Relaxed structures: F-43m AlSb(110) on Fm-3m CaF2(110)

3 cells of AlSb(110) on 4 of CaF2(110), with [1-1-2] along [1-10]; the film is strained by +1.6% and +1.6% in the plane and −0.9% along its normal. The learned potential PET-MAD placed the film on the substrate, for up to three pairs of terminations. DFT then relaxed up to 6 Å on each side of the interface, with the rest of the substrate held and the rest of the film rigid, and the same atoms of each slab alone.

The strained slab of F-43m AlSb(110) alone (33 Al and 33 Sb atoms), relaxed in r2SCAN+rVV10:
66
Lattice="7.6747 0 0 0 10.8537 0 0 0 35.84" pbc="T T F"
Sb 2.656 0.708 6.92
Sb 5.214 4.324 6.922
Sb 0.096 7.944 6.92
Al 2.914 3.239 7.695
Al 5.472 6.854 7.695
Al 0.356 10.474 7.693
Al 6.353 3.532 9.209
Al 1.236 7.151 9.209
Al 3.794 10.769 9.209
Sb 6.333 0.832 9.314
Sb 1.217 4.45 9.316
Sb 3.775 8.068 9.314
Sb 2.54 0.806 11.432
Sb 5.099 4.424 11.431
Sb 7.657 8.041 11.431
Al 2.554 3.508 11.456
Al 5.112 7.127 11.456
Al 7.67 10.744 11.456
Sb 6.36 0.815 13.6
Al 6.38 3.516 13.6
Sb 1.244 4.433 13.6
Al 1.263 7.134 13.6
Sb 3.802 8.051 13.6
Al 3.821 10.752 13.6
Sb 2.523 0.815 15.759
Al 2.542 3.516 15.759
Sb 5.081 4.433 15.759
Al 5.101 7.134 15.759
Sb 7.639 8.051 15.759
Al 7.659 10.752 15.759
Sb 6.36 0.815 17.918
Al 6.38 3.516 17.918
Sb 1.244 4.433 17.918
Al 1.263 7.134 17.918
Sb 3.802 8.051 17.918
Al 3.821 10.752 17.918
Sb 2.523 0.815 20.077
Al 2.542 3.516 20.077
Sb 5.081 4.433 20.077
Al 5.101 7.134 20.077
Sb 7.639 8.051 20.077
Al 7.659 10.752 20.077
Sb 6.36 0.815 22.237
Al 6.38 3.516 22.236
Sb 1.244 4.433 22.237
Al 1.263 7.134 22.236
Sb 3.802 8.051 22.237
Al 3.821 10.752 22.236
Sb 2.541 0.805 24.408
Al 2.552 3.51 24.383
Sb 5.1 4.423 24.408
Al 5.11 7.128 24.383
Sb 7.658 8.041 24.408
Al 7.668 10.746 24.383
Sb 6.33 0.833 26.525
Sb 1.214 4.45 26.525
Sb 3.772 8.068 26.525
Al 6.351 3.533 26.633
Al 1.235 7.151 26.633
Al 3.793 10.769 26.633
Al 2.912 3.24 28.145
Al 5.47 6.858 28.145
Al 0.353 10.476 28.145
Sb 2.652 0.712 28.92
Sb 5.21 4.33 28.92
Sb 0.094 7.947 28.92
